Relaxed structures from a DFT study of Mg on Zn's site next to Sn on In's site in InGaZnO4 (P2/m); Ga and Zn ordered in rows, on the In site with 6 O at 2.17 to 2.23 Å

They can include metastable forms, forms that only their symmetry keeps from distorting, and reference structures, such as a clean host or a free molecule. Many lattices were held, and may come from another functional. Learned potentials proposed many of the starting structures, and made any amorphous part.

A supercell with the defect (24 Ga, 23 In, 1 Mg, 96 O, 1 Sn and 23 Zn atoms, charge +1), relaxed in r2SCAN:
168
Lattice="-6.6269 -7.6318 8.5523 -6.6422 7.5823 -8.6074 -3.3892 -9.5682 -8.6349" pbc="T T T"
Mg -10.034 -2 -17.206
O -9.972 -1.951 -15.016
Ga -8.351 -2.923 -14.742
O -13.346 -5.807 -12.837
O -6.701 -5.776 -12.795
O -8.363 -2.918 -12.81
O -10 -0.077 -12.816
O -10.003 -5.778 -12.696
O -11.644 -2.92 -12.705
O -8.303 2.817 -12.678
In -11.676 -4.84 -11.698
In -8.359 -4.827 -11.679
In -10.008 -1.973 -11.673
In -6.689 -1.961 -11.662
In -8.337 0.893 -11.672
O -11.709 -6.761 -10.686
O -6.722 -3.877 -10.657
O -8.365 -1.022 -10.663
O -8.364 -6.73 -10.552
O -10.015 -3.88 -10.559
Zn -11.684 -6.733 -8.703
Zn -5.042 -6.714 -8.666
Zn -6.696 -3.857 -8.676
Zn -8.341 -1.003 -8.686
Ga -13.365 -9.625 -8.614
Ga -6.726 -9.595 -8.609
Ga -8.372 -6.734 -8.609
Ga -10.021 -3.88 -8.621
Ga -5.028 -1 -8.58
Ga -6.68 1.851 -8.578
O -13.386 -7.742 -8.474
O -6.755 -7.707 -8.413
O -8.408 -4.846 -8.406
O -10.049 -1.995 -8.419
O -6.706 3.739 -8.402
O -9.983 -7.656 -8.314
O -11.631 -4.796 -8.304
O -4.987 -4.775 -8.293
O -6.641 -1.919 -8.281
O -8.291 0.928 -8.28
O -13.37 -9.622 -6.493
O -6.737 -9.607 -6.474
O -15.015 -6.776 -6.505
O -8.389 -6.745 -6.464
O -11.673 -1.027 -6.479
O -9.968 -9.555 -6.374
O -11.615 -6.689 -6.358
O -4.967 -6.678 -6.354
O -10.036 -3.88 -6.444
O -3.392 -3.867 -6.441
O -5.043 -1.013 -6.43
O -6.699 1.841 -6.43
O -8.342 4.695 -6.447
O -13.254 -3.828 -6.325
O -6.619 -3.821 -6.34
O -8.276 -0.97 -6.316
O -9.926 1.884 -6.318
O -4.927 4.756 -6.308
Ga -8.35 -10.525 -6.172
Ga -9.997 -7.667 -6.168
Ga -11.641 -4.806 -6.16
Zn -11.669 -10.545 -6.085
Zn -5.04 -10.524 -6.065
Zn -13.315 -7.687 -6.09
Zn -6.682 -7.666 -6.089
Ga -3.355 -7.644 -6.142
Zn -8.327 -4.81 -6.088
Ga -5.003 -4.789 -6.146
Zn -9.978 -1.95 -6.099
Ga -6.652 -1.936 -6.142
Ga -8.307 0.917 -6.138
Zn -3.338 -1.932 -6.047
Zn -4.988 0.923 -6.04
Zn -6.642 3.774 -6.036
O -8.352 -10.527 -4.232
O -10.001 -7.672 -4.225
O -11.643 -4.801 -4.2
O -5.008 -4.797 -4.205
O -13.197 -1.906 -4.189
O -6.666 -1.941 -4.196
O -8.32 0.907 -4.184
O -9.995 -13.395 -4.117
O -11.644 -10.532 -4.113
O -13.287 -7.673 -4.114
O -6.655 -7.648 -4.107
O -8.311 -4.783 -4.101
O -10.04 -1.887 -4.078
O -3.303 -1.913 -4.062
O -11.605 0.818 -4.075
O -4.964 0.938 -4.059
In -11.668 -12.447 -3.101
In -8.353 -12.43 -3.112
In -10.001 -9.579 -3.1
In -6.684 -9.565 -3.103
In -11.645 -6.729 -3.09
In -8.332 -6.712 -3.103
In -5.014 -6.702 -3.088
In -13.298 -3.879 -3.094
In -9.976 -3.865 -3.088
In -6.659 -3.849 -3.082
In -3.346 -3.837 -3.071
Sn -11.63 -1.001 -3.067
In -8.303 -0.992 -3.079
In -4.991 -0.981 -3.059
In -9.952 1.869 -3.079
In -6.636 1.876 -3.05
In -1.675 -0.965 -3.022
In -3.324 1.889 -3.036
O -11.693 -14.372 -2.098
O -6.709 -11.484 -2.094
O -8.354 -8.628 -2.091
O -10.004 -5.771 -2.077
O -3.369 -5.755 -2.068
O -5.019 -2.9 -2.06
O -11.653 -2.834 -2.085
O -6.674 -0.044 -2.053
O -8.349 -14.353 -2
O -9.997 -11.486 -1.978
O -11.65 -8.632 -1.97
O -5.021 -8.604 -1.958
O -13.296 -5.771 -1.972
O -6.67 -5.753 -1.963
O -8.334 -2.89 -1.972
O -10.049 -0.093 -1.97
O -1.664 -2.871 -1.935
O -3.32 -0.018 -1.92
Zn -6.687 -11.461 -0.119
Zn -8.331 -8.613 -0.116
Zn -9.97 -5.777 -0.091
Zn -3.349 -5.735 -0.091
Zn -11.62 -2.915 -0.066
Zn -5.001 -2.884 -0.076
Zn -6.648 -0.023 -0.067
Ga -8.361 -14.345 -0.044
Ga -10.004 -11.485 -0.035
Ga -5.024 -8.606 -0.022
Ga -6.675 -5.756 -0.024
Ga -8.327 -2.901 -0.016
Ga -1.688 -2.874 0.02
O -9.959 -15.276 0.224
O -8.383 -12.461 0.158
O -10.033 -9.599 0.171
O -11.687 -6.747 0.175
O -5.057 -6.719 0.185
O -6.714 -3.873 0.177
O -8.361 -1.015 0.159
O -1.71 -0.99 0.188
O -6.63 -9.534 0.294
O -8.268 -6.69 0.305
O -9.925 -3.839 0.279
O -3.291 -3.807 0.312
O -11.572 -0.982 0.294
O -4.945 -0.95 0.313
O -8.339 -2.904 2.131
O -6.68 -5.761 2.16
O -8.245 -8.578 2.282
O -9.894 -5.727 2.261
O -4.927 -2.844 2.262
Ga -6.63 -9.532 2.426
Zn -8.318 -12.419 2.495
Ga -8.278 -6.694 2.46
Zn -4.983 -6.682 2.509
Ga -9.935 -3.842 2.452
Zn -6.637 -3.824 2.535
Ga -3.311 -3.809 2.462
O -8.269 -6.705 4.418
In -6.633 -5.73 5.544
O -6.569 -7.701 6.564

A supercell with the defect (48 Ga, 47 In, 1 Mg, 192 O, 1 Sn and 47 Zn atoms, charge +1), relaxed in r2SCAN:
336
Lattice="14.9599 8.6371 0.0825 -1.5897 -0.9178 17.1872 -0.0934 -15.2768 -8.6349" pbc="T T T"
O 8.156 -10.507 -8.394
O 1.546 -12.429 -6.447
O 3.305 -9.509 -6.379
O 6.533 -9.549 -6.413
O 11.517 -6.671 -6.383
O -0.031 -15.238 -6.342
O 9.938 -9.482 -6.291
O 8.292 -6.628 -6.288
O 13.284 -3.75 -6.262
Ga -0.063 -13.356 -6.14
Ga 4.928 -10.481 -6.104
Ga 9.912 -7.595 -6.082
Zn 1.593 -10.499 -6.035
Zn 6.591 -7.612 -6.007
Zn 11.574 -4.735 -5.992
O -0.064 -13.356 -4.199
O 4.914 -10.475 -4.174
O 3.275 -7.633 -4.178
O 3.274 -13.331 -4.063
O 1.632 -10.477 -4.068
O -0.02 -7.624 -4.073
O 9.906 -7.601 -4.142
O 8.258 -4.745 -4.142
O 13.247 -1.866 -4.117
O 6.612 -7.6 -4.034
O 4.964 -4.747 -4.041
O 11.6 -4.721 -4.012
O 9.952 -1.865 -4.014
In 1.597 -12.399 -3.06
In -0.051 -9.541 -3.066
In 3.268 -9.529 -3.039
In 6.587 -9.516 -3.027
In 1.619 -6.674 -3.05
In 4.939 -6.661 -3.03
In 8.257 -6.649 -3.016
In 11.573 -6.639 -3.003
In 3.29 -3.81 -3.032
In 6.608 -3.798 -3.018
In 9.925 -3.784 -3.005
In 13.241 -3.773 -2.992
In 8.277 -0.931 -3.01
In 11.595 -0.919 -2.99
In 13.264 1.949 -2.978
O -0.073 -11.458 -2.056
O 6.556 -11.435 -2.027
O 4.91 -8.582 -2.025
O 3.262 -5.731 -2.026
O 9.898 -5.702 -1.996
O 1.617 -2.873 -2.025
O 8.249 -2.846 -1.999
O 6.599 0.014 -1.998
O 13.238 0.031 -1.97
O 11.586 2.886 -1.971
O 3.264 -11.435 -1.923
O 1.614 -8.58 -1.926
O 8.25 -8.557 -1.892
O -0.03 -5.729 -1.922
O 6.603 -5.702 -1.892
O 13.24 -5.676 -1.865
O 4.956 -2.849 -1.893
O 11.592 -2.822 -1.865
O 9.939 0.032 -1.87
Zn -0.048 -11.444 -0.08
Ga 3.261 -11.435 0.011
Ga 1.61 -8.581 0.012
Zn 4.939 -8.566 -0.047
Ga 8.246 -8.56 0.048
Ga -0.037 -5.73 0.02
Zn 3.29 -5.711 -0.045
Ga 6.599 -5.704 0.048
Zn 9.923 -5.69 -0.013
Zn 1.64 -2.858 -0.043
Ga 4.953 -2.852 0.05
Zn 8.277 -2.834 -0.02
Zn 6.631 0.015 -0.015
Zn 13.265 0.043 0.01
Zn 11.614 2.9 0.01
Ga 13.235 -5.679 0.076
Ga 11.586 -2.825 0.077
Ga 3.303 0.001 0.053
Ga 9.937 0.027 0.073
Ga 8.286 2.883 0.069
Ga 13.276 5.761 0.104
O 3.226 -9.549 0.22
O 1.58 -6.702 0.225
O -0.068 -3.846 0.223
O 4.92 -0.966 0.25
O 3.276 1.892 0.229
O 1.655 -12.364 0.326
O 0.012 -9.515 0.331
O 9.861 -9.528 0.252
O 8.214 -6.677 0.253
O 3.346 -3.778 0.345
O 6.568 -3.821 0.251
O 13.208 -3.791 0.284
O 1.697 -0.922 0.344
O 11.555 -0.939 0.279
O 9.898 1.915 0.265
O 13.245 7.646 0.304
O 6.637 -9.489 0.355
O 4.994 -6.636 0.351
O 11.63 -6.605 0.374
O 9.981 -3.752 0.374
O 8.333 -0.9 0.372
O 6.682 1.954 0.355
O 13.318 1.977 0.403
O 11.669 4.835 0.399
O 3.251 -11.438 2.16
O 1.601 -8.593 2.192
O 8.224 -8.573 2.206
O -0.053 -5.741 2.171
O 6.58 -5.714 2.199
O 13.217 -5.69 2.228
O 4.934 -2.859 2.197
O 11.57 -2.837 2.228
O 3.284 -0.003 2.195
O 9.92 0.021 2.223
O 8.268 2.879 2.214
O 1.672 -14.242 2.308
O 0.036 -11.408 2.308
O 5.001 -8.529 2.319
O 3.359 -5.671 2.295
O 9.993 -5.648 2.321
O 1.711 -2.817 2.292
O 8.347 -2.792 2.321
O 6.701 0.064 2.318
O 5.052 2.91 2.323
O 11.684 2.939 2.347
O 13.257 5.752 2.252
O 13.344 0.081 2.366
Ga 1.653 -12.363 2.453
Zn 4.945 -12.363 2.539
Ga -0.001 -9.521 2.482
Zn 3.3 -9.508 2.539
Ga 6.621 -9.496 2.497
Ga 4.976 -6.638 2.49
Ga 11.609 -6.617 2.52
Ga 3.328 -3.785 2.494
Ga 9.962 -3.763 2.522
Ga 1.676 -0.932 2.496
Ga 8.316 -0.91 2.524
Ga 6.671 1.944 2.533
Ga 11.651 4.826 2.55
Zn 1.651 -6.651 2.558
Zn 8.284 -6.634 2.587
Zn 0.001 -3.805 2.56
Zn 6.639 -3.777 2.584
Zn 13.273 -3.755 2.617
Zn 4.992 -0.924 2.588
Zn 11.623 -0.901 2.612
Zn 3.338 1.925 2.597
Zn 9.975 1.954 2.615
Ga 13.301 1.97 2.552
Zn 8.333 4.809 2.627
Zn 13.313 7.686 2.645
O 1.727 -12.318 4.444
O 0.012 -9.534 4.442
O 4.966 -6.651 4.436
O 3.322 -3.788 4.436
O 1.675 -0.934 4.438
O -0.009 -15.224 4.513
O 6.603 -9.507 4.451
O 1.679 -6.656 4.544
O 11.604 -6.62 4.464
O 0.029 -3.791 4.541
O 9.958 -3.765 4.465
O 8.31 -0.91 4.466
O 6.663 1.945 4.469
O 13.3 1.967 4.496
O 11.647 4.823 4.492
O 4.885 -12.3 4.557
O 3.319 -9.594 4.561
O 8.309 -6.621 4.568
O 6.663 -3.764 4.567
O 13.312 -3.738 4.6
O 5.015 -0.908 4.568
O 11.654 -0.886 4.596
O 10.001 1.969 4.595
O 8.352 4.823 4.6
O 13.341 7.703 4.624
In -0.023 -11.426 5.556
Sn 3.293 -11.412 5.567
In 1.647 -8.557 5.568
In 4.973 -8.539 5.556
In 8.29 -8.534 5.581
In 0.002 -5.706 5.551
In 3.318 -5.688 5.554
In 6.639 -5.68 5.574
In 9.953 -5.67 5.588
In 13.266 -5.661 5.597
In 1.67 -2.839 5.56
In 4.989 -2.827 5.573
In 8.306 -2.816 5.591
In 11.622 -2.804 5.6
In 0.022 0.013 5.561
In 3.339 0.024 5.576
In 6.659 0.036 5.59
In 9.975 0.05 5.603
In 13.288 0.067 5.621
In 5.01 2.891 5.59
In 8.329 2.904 5.607
In 11.644 2.918 5.616
In 9.998 5.772 5.619
In 13.314 5.784 5.631
O 3.27 -13.245 6.548
O -0.007 -13.33 6.645
O 1.712 -10.531 6.591
O 8.25 -10.454 6.582
O -0.023 -7.632 6.561
O 6.607 -7.606 6.583
O 4.962 -4.75 6.576
O 11.6 -4.721 6.607
O 3.314 -1.893 6.583
O 9.95 -1.867 6.609
O 1.666 0.962 6.583
O 8.3 0.987 6.612
O 13.287 3.865 6.637
O 11.64 6.72 6.638
O 4.876 -10.506 6.663
O 3.321 -7.616 6.662
O 9.951 -7.575 6.713
O 1.67 -4.749 6.684
O 8.302 -4.722 6.714
O 0.021 -1.892 6.687
O 6.654 -1.867 6.714
O 13.297 -1.841 6.741
O 5.005 0.987 6.713
O 11.64 1.013 6.742
O 9.992 3.865 6.742
Zn 0.002 -7.608 8.547
Ga -0.031 -13.335 8.601
Mg 1.653 -10.474 8.616
Zn 8.286 -10.437 8.567
Ga 3.309 -7.607 8.619
Zn 6.638 -7.582 8.569
Ga 1.665 -4.75 8.626
Zn 4.987 -4.73 8.555
Zn 11.622 -4.709 8.59
Ga 0.017 -1.895 8.628
Zn 3.339 -1.876 8.561
Zn 9.974 -1.85 8.59
Zn 1.693 0.977 8.559
Ga 5.001 0.984 8.648
Zn 8.326 1.003 8.591
Zn 6.677 3.855 8.587
Zn 13.313 3.884 8.618
Zn 11.666 6.736 8.62
Ga 4.948 -10.47 8.651
Ga 9.947 -7.578 8.657
Ga 8.298 -4.723 8.657
Ga 6.649 -1.871 8.655
Ga 13.281 -1.851 8.687
Ga 11.637 1.01 8.684
Ga 9.988 3.864 8.682
O -0.053 -11.45 8.768
O 4.926 -8.587 8.794
O 3.281 -5.725 8.819
O 1.634 -2.865 8.832
O -0.011 -0.007 8.836
O 3.351 -11.392 8.926
O 1.711 -8.538 8.884
O 0.057 -5.673 8.923
O 9.914 -5.694 8.857
O 8.265 -2.838 8.858
O 6.613 0.017 8.864
O 13.252 0.036 8.884
O 4.97 2.868 8.858
O 11.603 2.895 8.887
O 8.339 -8.503 8.952
O 6.69 -5.649 8.953
O 13.328 -5.627 8.971
O 5.041 -2.796 8.954
O 11.676 -2.774 8.977
O 3.394 0.065 8.966
O 10.029 0.085 8.981
O 8.377 2.942 8.987
O 13.371 5.818 9.009
O 3.298 -7.622 10.764
O 1.649 -4.761 10.775
O 8.28 -4.734 10.805
O -0.002 -1.903 10.779
O 6.631 -1.88 10.806
O 13.27 -1.861 10.825
O 4.982 0.984 10.828
O 11.62 0.999 10.832
O 9.97 3.853 10.836
O 0.078 -7.572 10.862
O 5.055 -4.69 10.902
O 3.41 -1.827 10.909
O 10.046 -1.812 10.928
O 8.397 1.042 10.931
O 6.742 3.894 10.955
O 13.385 3.922 10.955
O 11.735 6.775 10.956
Ga 1.69 -8.538 11.075
Ga 0.04 -5.684 11.073
Ga 6.673 -5.658 11.102
Ga 5.024 -2.806 11.102
Ga 11.66 -2.784 11.128
Ga 3.378 0.053 11.11
Ga 10.015 0.072 11.13
Ga 8.366 2.926 11.128
Zn 3.35 -5.681 11.163
Zn 1.701 -2.825 11.167
Zn 8.338 -2.797 11.191
Zn 0.053 0.031 11.166
Zn 6.689 0.053 11.188
Zn 13.324 0.08 11.215
Zn 11.678 2.936 11.221
Zn 10.027 5.788 11.223
Ga 13.352 5.807 11.157
O 0.036 -5.689 13.015
O 5.019 -2.805 13.046
O 1.728 -2.806 13.148
O 3.374 0.065 13.067
O 10.009 0.07 13.073
O 8.349 2.924 13.074
O 13.347 5.803 13.1
O 6.708 0.08 13.173
O 11.699 2.949 13.203
O 10.049 5.802 13.205
In 0.051 -1.876 14.152
In 3.37 -1.867 14.173
In 1.718 0.984 14.176
In 5.042 1 14.182
In 8.361 1.015 14.193
In 6.717 3.873 14.191
In 10.028 3.886 14.212
In 13.343 3.897 14.224
In 11.695 6.751 14.223
O 13.341 7.702 15.24
O 1.724 -0.905 15.294
O 6.685 1.976 15.299
O 11.691 4.847 15.348
Zn 3.393 1.954 17.202
Zn 13.361 7.712 17.223

A supercell with the defect (48 Ga, 48 In, 1 Mg, 192 O and 47 Zn atoms), relaxed in r2SCAN:
336
Lattice="14.9599 8.6371 0.0825 -1.5897 -0.9178 17.1872 -0.0934 -15.2768 -8.6349" pbc="T T T"
O 1.544 -12.43 -6.436
O 6.531 -9.55 -6.41
O 11.518 -6.671 -6.382
O 3.308 -9.507 -6.314
O 8.296 -6.629 -6.284
O 13.282 -3.749 -6.26
Ga -0.061 -13.357 -6.139
Ga 4.925 -10.476 -6.112
Ga 9.913 -7.597 -6.083
Zn 1.599 -10.495 -6.046
Zn 6.586 -7.614 -6.019
Zn 11.574 -4.735 -5.991
O -0.067 -13.357 -4.197
O 4.92 -10.478 -4.17
O 3.273 -7.624 -4.17
O 1.626 -10.479 -4.066
O -0.021 -7.624 -4.068
O 9.908 -7.6 -4.141
O 8.259 -4.745 -4.141
O 13.237 -1.862 -4.123
O 6.612 -7.599 -4.039
O 4.965 -4.745 -4.04
O 11.599 -4.721 -4.011
O 9.955 -1.864 -4.014
In 1.599 -12.397 -3.058
In -0.049 -9.542 -3.062
In 3.269 -9.529 -3.046
In 6.586 -9.517 -3.032
In 1.621 -6.676 -3.044
In 4.938 -6.663 -3.032
In 8.255 -6.651 -3.018
In 11.573 -6.639 -3.002
In 3.291 -3.809 -3.032
In 6.607 -3.797 -3.016
In 9.924 -3.785 -3.004
In 13.241 -3.772 -2.992
In 8.276 -0.93 -3.005
In 11.594 -0.918 -2.982
In 13.264 1.949 -2.98
O -0.078 -11.459 -2.054
O 4.911 -8.581 -2.024
O 3.264 -5.727 -2.025
O 9.898 -5.703 -1.996
O 1.616 -2.873 -2.025
O 8.251 -2.847 -1.998
O 6.602 0.006 -1.998
O 13.237 0.031 -1.972
O 11.589 2.882 -1.973
O 3.265 -11.435 -1.922
O 1.617 -8.581 -1.921
O 8.251 -8.556 -1.895
O -0.031 -5.727 -1.922
O 6.604 -5.702 -1.893
O 13.238 -5.677 -1.867
O 4.956 -2.848 -1.894
O 11.59 -2.824 -1.867
O 9.942 0.032 -1.868
Zn -0.048 -11.445 -0.068
Ga 3.261 -11.438 0.02
Ga 1.613 -8.583 0.021
Zn 4.939 -8.567 -0.041
Ga 8.246 -8.559 0.047
Ga -0.036 -5.73 0.02
Zn 3.291 -5.71 -0.045
Ga 6.599 -5.703 0.049
Zn 9.922 -5.689 -0.012
Zn 1.641 -2.858 -0.044
Ga 4.953 -2.85 0.048
Zn 8.276 -2.833 -0.015
Ga 3.304 0.002 0.047
Zn 6.631 0.023 -0.018
Zn 13.261 0.045 0.009
Zn 11.614 2.9 0.009
Ga 13.234 -5.679 0.077
Ga 11.583 -2.826 0.078
Ga 9.937 0.027 0.076
Ga 8.292 2.882 0.076
Ga 13.276 5.762 0.103
O 3.229 -9.553 0.223
O 1.581 -6.698 0.222
O -0.068 -3.845 0.223
O 3.272 1.887 0.249
O 1.656 -12.364 0.318
O 0.006 -9.509 0.318
O 6.642 -9.487 0.345
O 8.214 -6.675 0.251
O 4.994 -6.631 0.346
O 3.346 -3.776 0.345
O 6.569 -3.82 0.25
O 13.201 -3.794 0.278
O 4.921 -0.966 0.251
O 1.697 -0.922 0.345
O 11.553 -0.941 0.273
O 9.907 1.911 0.278
O 8.259 4.767 0.277
O 13.244 7.646 0.304
O 11.628 -6.606 0.374
O 9.979 -3.753 0.373
O 8.332 -0.899 0.372
O 6.685 1.957 0.373
O 13.318 1.98 0.4
O 11.671 4.835 0.4
O 3.243 -11.448 2.17
O 1.595 -8.593 2.17
O 8.229 -8.57 2.198
O -0.054 -5.741 2.17
O 6.581 -5.713 2.198
O 13.216 -5.689 2.227
O 4.935 -2.861 2.199
O 11.567 -2.835 2.226
O 3.285 -0.007 2.197
O 9.92 0.017 2.226
O 8.273 2.873 2.226
O 0.021 -11.406 2.268
O 6.654 -11.38 2.295
O 5.008 -8.526 2.292
O 3.361 -5.671 2.293
O 9.994 -5.645 2.324
O 1.712 -2.818 2.293
O 8.348 -2.792 2.323
O 0.063 0.036 2.296
O 6.702 0.062 2.323
O 5.05 2.916 2.32
O 11.684 2.941 2.348
O 10.037 5.796 2.348
O 13.258 5.752 2.252
O 13.33 0.084 2.35
Ga 1.638 -12.374 2.469
Ga -0.011 -9.52 2.467
Ga 6.623 -9.495 2.496
Ga 4.977 -6.641 2.494
Ga 11.61 -6.616 2.523
Ga 3.329 -3.787 2.496
Ga 9.962 -3.761 2.531
Ga 1.679 -0.933 2.496
Ga 8.316 -0.909 2.531
Ga 6.668 1.947 2.524
Ga 11.652 4.826 2.55
Zn 3.299 -9.512 2.56
Zn 1.653 -6.656 2.556
Zn 8.284 -6.634 2.588
Zn 0.001 -3.806 2.559
Zn 6.64 -3.777 2.589
Zn 13.271 -3.753 2.623
Zn 4.992 -0.924 2.587
Zn 11.621 -0.903 2.624
Zn 3.341 1.927 2.588
Zn 9.976 1.952 2.619
Ga 13.3 1.97 2.55
Zn 8.329 4.808 2.617
Zn 13.313 7.686 2.645
O 1.633 -12.378 4.41
O -0.015 -9.522 4.409
O 6.619 -9.498 4.438
O 4.971 -6.644 4.436
O 3.323 -3.79 4.437
O 1.675 -0.935 4.438
O 3.325 -9.498 4.54
O 1.677 -6.643 4.539
O 11.605 -6.62 4.464
O 0.029 -3.788 4.54
O 9.958 -3.76 4.474
O 8.314 -0.913 4.474
O 6.661 1.944 4.464
O 13.297 1.969 4.491
O 11.648 4.824 4.491
O 8.312 -6.62 4.567
O 6.669 -3.761 4.571
O 13.293 -3.737 4.602
O 5.015 -0.909 4.567
O 11.646 -0.888 4.605
O 3.367 1.944 4.569
O 10.002 1.963 4.6
O 8.354 4.824 4.596
O 13.341 7.703 4.625
In -0.019 -11.429 5.532
In 3.298 -11.416 5.549
In 1.65 -8.562 5.547
In 0.002 -5.707 5.546
In 4.967 -8.55 5.561
In 8.285 -8.538 5.575
In 3.319 -5.695 5.562
In 6.637 -5.682 5.572
In 9.954 -5.671 5.588
In 13.271 -5.657 5.603
In 1.671 -2.841 5.561
In 4.99 -2.829 5.572
In 8.313 -2.813 5.609
In 11.618 -2.8 5.624
In 0.023 0.013 5.563
In 3.34 0.026 5.576
In 6.657 0.038 5.587
In 9.976 0.044 5.624
In 13.294 0.064 5.617
In 5.01 2.893 5.588
In 8.327 2.905 5.601
In 11.644 2.917 5.613
In 9.997 5.772 5.617
In 13.314 5.784 5.631
O 1.624 -10.48 6.555
O -0.023 -7.625 6.554
O 6.61 -7.601 6.58
O 4.961 -4.748 6.58
O 11.597 -4.728 6.612
O 3.314 -1.893 6.581
O 1.666 0.962 6.583
O 8.295 0.99 6.611
O 6.652 3.841 6.608
O 13.288 3.866 6.635
O 11.64 6.72 6.637
O -0.023 -13.334 6.658
O 4.964 -10.455 6.685
O 3.315 -7.6 6.686
O 9.95 -7.577 6.712
O 1.668 -4.746 6.686
O 8.3 -4.727 6.714
O 0.02 -1.892 6.686
O 6.649 -1.867 6.713
O 9.95 -1.867 6.656
O 13.297 -1.84 6.741
O 5.006 0.987 6.712
O 11.648 1.017 6.74
O 9.993 3.866 6.739
Zn 1.648 -10.468 8.538
Zn -0.001 -7.611 8.533
Ga -0.028 -13.338 8.6
Ga 4.959 -10.458 8.628
Ga 3.309 -7.603 8.629
Zn 6.637 -7.589 8.561
Ga 1.662 -4.749 8.627
Zn 4.985 -4.734 8.559
Zn 11.627 -4.708 8.595
Ga 0.017 -1.894 8.629
Zn 3.339 -1.877 8.56
Mg 9.971 -1.854 8.649
Zn 1.694 0.978 8.565
Zn 8.329 1.006 8.591
Zn 6.675 3.854 8.589
Zn 13.316 3.884 8.614
Zn 11.666 6.735 8.62
Ga 9.946 -7.576 8.654
Ga 8.29 -4.724 8.656
Ga 6.646 -1.877 8.653
Ga 13.286 -1.849 8.681
Ga 5.003 0.983 8.653
Ga 11.636 1.014 8.681
Ga 9.988 3.864 8.68
O -0.058 -11.454 8.804
O 4.926 -8.573 8.829
O 3.278 -5.719 8.83
O 1.632 -2.865 8.831
O 8.265 -2.84 8.846
O -0.016 -0.009 8.83
O 3.353 -11.384 8.925
O 1.703 -8.53 8.925
O 0.057 -5.676 8.925
O 9.911 -5.691 8.857
O 6.619 0.011 8.857
O 13.252 0.039 8.885
O 4.97 2.868 8.856
O 11.606 2.899 8.886
O 9.956 5.749 8.883
O 8.341 -8.504 8.952
O 6.687 -5.654 8.954
O 13.328 -5.63 8.982
O 5.04 -2.8 8.954
O 11.681 -2.77 8.964
O 3.397 0.057 8.952
O 10.035 0.085 8.963
O 8.381 2.941 8.98
O 13.37 5.817 9.008
O 3.293 -7.614 10.777
O 1.645 -4.759 10.777
O 8.278 -4.735 10.805
O -0.003 -1.903 10.778
O 6.631 -1.882 10.806
O 13.266 -1.854 10.833
O 4.983 0.975 10.805
O 11.619 1 10.833
O 9.97 3.854 10.833
O 0.072 -7.569 10.874
O 5.057 -4.692 10.904
O 3.41 -1.836 10.903
O 10.041 -1.814 10.862
O 1.762 1.018 10.9
O 8.396 1.043 10.927
O 13.385 3.923 10.958
O 11.735 6.776 10.955
Ga 1.686 -8.541 11.075
Ga 0.039 -5.685 11.076
Ga 6.673 -5.663 11.103
Ga 5.024 -2.808 11.104
Ga 11.663 -2.784 11.125
Ga 3.378 0.049 11.103
Ga 10.013 0.076 11.125
Ga 8.363 2.929 11.13
Zn 3.347 -5.679 11.164
Zn 1.701 -2.824 11.167
Zn 8.33 -2.801 11.198
Zn 0.054 0.032 11.171
Zn 6.686 0.053 11.193
Zn 13.324 0.082 11.217
Zn 5.039 2.909 11.197
Zn 11.678 2.938 11.221
Zn 10.026 5.788 11.223
Ga 13.352 5.808 11.159
O 0.035 -5.688 13.019
O 5.021 -2.809 13.046
O 3.373 0.046 13.045
O 1.727 -2.809 13.148
O 0.08 0.046 13.149
O 10.008 0.061 13.065
O 8.361 2.924 13.073
O 13.347 5.804 13.1
O 6.713 0.07 13.175
O 5.066 2.925 13.177
O 11.7 2.95 13.203
O 10.053 5.803 13.203
In 0.052 -1.873 14.156
In 3.369 -1.86 14.168
In 1.722 0.994 14.171
In 5.039 1.007 14.184
In 8.356 1.018 14.194
In 6.708 3.873 14.197
In 10.026 3.886 14.211
In 13.343 3.898 14.223
In 11.695 6.752 14.223
O 3.365 1.942 15.19
O 8.352 4.821 15.217
O 13.338 7.7 15.244
O 1.719 -0.913 15.293
O 6.706 1.967 15.321
O 11.692 4.846 15.348
Zn 3.391 1.957 17.173
Zn 8.379 4.838 17.199
Zn 13.362 7.712 17.225
